Relaxed crystal structures

Mo36B36H (I-4m2), no spin, relaxed in r2SCAN:
{"group": "I-4m2", "cell": {"a": 9.355, "c": 16.996}, "sites": [["H", "2a", 0, 0, 0], ["Mo", "8i", 0.1692, 0, 0.9446], ["Mo", "4f", 0, 0.5, 0.0532], ["Mo", "16j", 0.1666, 0.3329, 0.9467], ["Mo", "8i", 0.1665, 0, 0.5531], ["Mo", "4e", 0, 0, 0.3036], ["Mo", "8i", 0.3332, 0, 0.3032], ["Mo", "8i", 0.3331, 0, 0.6968], ["Mo", "16j", 0.3328, 0.3331, 0.3026], ["B", "8i", 0.1684, 0, 0.0976], ["B", "4f", 0, 0.5, 0.9055], ["B", "16j", 0.1669, 0.3339, 0.0948], ["B", "8i", 0.167, 0, 0.4057], ["B", "4e", 0, 0, 0.1571], ["B", "8i", 0.3341, 0, 0.156], ["B", "8i", 0.3346, 0, 0.8434], ["B", "16j", 0.3335, 0.3334, 0.1552]]}

WMoB2 (I41md), relaxed in LDA:
{"group": "I4_1md", "cell": {"a": 3.092, "c": 16.787}, "sites": [["Mo", "4a", 0, 0, 0.0718], ["W", "4a", 0, 0, 0.6777], ["B", "4a", 0, 0, 0.2189], ["B", "4a", 0, 0, 0.5301]]}

MoCrB2 (I41md), relaxed in LDA:
{"group": "I4_1md", "cell": {"a": 2.985, "c": 16.204}, "sites": [["Mo", "4a", 0, 0, 0.0718], ["Cr", "4a", 0, 0, 0.6774], ["B", "4a", 0, 0, 0.2146], ["B", "4a", 0, 0, 0.5258]]}

Mo3AlB8 (P6/mmm), relaxed in r2SCAN:
{"group": "P6/mmm", "cell": {"a": 6.071, "c": 3.229}, "sites": [["Al", "1a", 0, 0, 0], ["Mo", "3f", 0.5, 0, 0], ["B", "2d", "1/3", "2/3", 0.5], ["B", "6m", 0.1639, 0.3278, 0.5]]}

Mo3AlB8 (P6/mmm), relaxed in r2SCAN:
{"group": "P6/mmm", "cell": {"a": 3.022, "c": 13.212}, "sites": [["Al", "1a", 0, 0, 0], ["Mo", "2e", 0, 0, 0.2612], ["Mo", "1b", 0, 0, 0.5], ["B", "4h", "1/3", "2/3", 0.1204], ["B", "4h", "1/3", "2/3", 0.3763]]}

Mo8B16H (R3m), no spin, relaxed in r2SCAN:
{"group": "R3m", "cell": {"a": 6.039, "c": 20.95}, "sites": [["H", "3a", 0, 0, 0.4414], ["Mo", "3a", 0, 0, 0.0758], ["Mo", "9b", 0.5001, 0.4999, 0.0757], ["Mo", "3a", 0, 0, 0.9243], ["Mo", "9b", 0.5008, 0.4992, 0.9241], ["B", "3a", 0, 0, 0.1818], ["B", "9b", 0.5018, 0.4982, 0.182], ["B", "3a", 0, 0, 0.8183], ["B", "9b", 0.4974, 0.5026, 0.819], ["B", "3a", 0, 0, 0.3283], ["B", "9b", 0.5, 0.5, 0.3317], ["B", "3a", 0, 0, 0.6669], ["B", "9b", 0.5003, 0.4997, 0.6678]]}

ScMo3B8 (Fmmm), relaxed in r2SCAN:
{"group": "Fmmm", "cell": {"a": 6.108, "b": 10.574, "c": 6.6}, "sites": [["Sc", "4a", 0, 0, 0], ["Mo", "4b", 0, 0, 0.5], ["Mo", "8e", 0.25, 0.25, 0], ["B", "16m", 0, 0.167, 0.2487], ["B", "16k", 0.25, 0.0841, 0.25]]}

MgMo3B8 (Fmmm), relaxed in r2SCAN:
{"group": "Fmmm", "cell": {"a": 6.085, "b": 10.537, "c": 6.534}, "sites": [["Mg", "4a", 0, 0, 0], ["Mo", "4b", 0, 0, 0.5], ["Mo", "8e", 0.25, 0.25, 0], ["B", "16m", 0, 0.1656, 0.2471], ["B", "16k", 0.25, 0.0836, 0.25]]}

LiMo3B8 (C2/m), relaxed in r2SCAN:
{"group": "C2/m", "cell": {"a": 7.106, "b": 5.217, "c": 6.059, "beta": 114.73}, "sites": [["Li", "2a", 0, 0, 0], ["Mo", "2c", 0, 0, 0.5], ["Mo", "4i", 0.4939, 0, 0.2424], ["B", "8j", 0.2493, 0.3346, 0.1238], ["B", "8j", 0.2558, 0.3331, 0.6303]]}

MgMo3B8 (C2/m), relaxed in r2SCAN:
{"group": "C2/m", "cell": {"a": 7.323, "b": 5.2, "c": 6.044, "beta": 113.22}, "sites": [["Mg", "2a", 0, 0, 0], ["Mo", "2c", 0, 0, 0.5], ["Mo", "4i", 0.4843, 0, 0.235], ["B", "8j", 0.2481, 0.3353, 0.1261], ["B", "8j", 0.2535, 0.3309, 0.626]]}

NaMo3B8 (C2/m), relaxed in r2SCAN:
{"group": "C2/m", "cell": {"a": 7.31, "b": 5.235, "c": 6.075, "beta": 113.94}, "sites": [["Na", "2a", 0, 0, 0], ["Mo", "2c", 0, 0, 0.5], ["Mo", "4i", 0.4864, 0, 0.2403], ["B", "8j", 0.2488, 0.336, 0.1272], ["B", "8j", 0.2528, 0.3309, 0.6255]]}

Mo2AlB2 (Cmmm), relaxed in LDA:
{"group": "Cmmm", "cell": {"a": 3.04, "b": 11.386, "c": 3.1}, "sites": [["Al", "2a", 0, 0, 0], ["Mo", "4j", 0, 0.3567, 0.5], ["B", "4i", 0, 0.2073, 0]]}

MoBeB (P63/mmc), relaxed in LDA:
{"group": "P6_3/mmc", "cell": {"a": 3.195, "c": 6.081}, "sites": [["Mo", "2a", 0, 0, 0], ["Be", "2c", "1/3", "2/3", 0.25], ["B", "2d", "1/3", "2/3", 0.75]]}

Mo4Be3B5 (P63/mmc), relaxed in LDA:
{"group": "P6_3/mmc", "cell": {"a": 6.318, "c": 6.121}, "sites": [["Mo", "2a", 0, 0, 0], ["Mo", "6g", 0.5, 0, 0], ["B", "2c", "1/3", "2/3", 0.25], ["B", "2d", "1/3", "2/3", 0.75], ["B", "6h", 0.1719, 0.3438, 0.25], ["Be", "6h", 0.8348, 0.6696, 0.25]]}

WMo6Be6B8 (P63/m), relaxed in r2SCAN:
{"group": "P6_3/m", "cell": {"a": 8.486, "c": 6.179}, "sites": [["W", "2b", 0, 0, 0], ["Mo", "12i", 0.1447, 0.4308, 0.0011], ["B", "2c", "1/3", "2/3", 0.25], ["B", "2d", "2/3", "1/3", 0.25], ["B", "6h", 0.2367, 0.0481, 0.25], ["B", "6h", 0.5169, 0.8959, 0.25], ["Be", "6h", 0.192, 0.2405, 0.25], ["Be", "6h", 0.4756, 0.0937, 0.25]]}
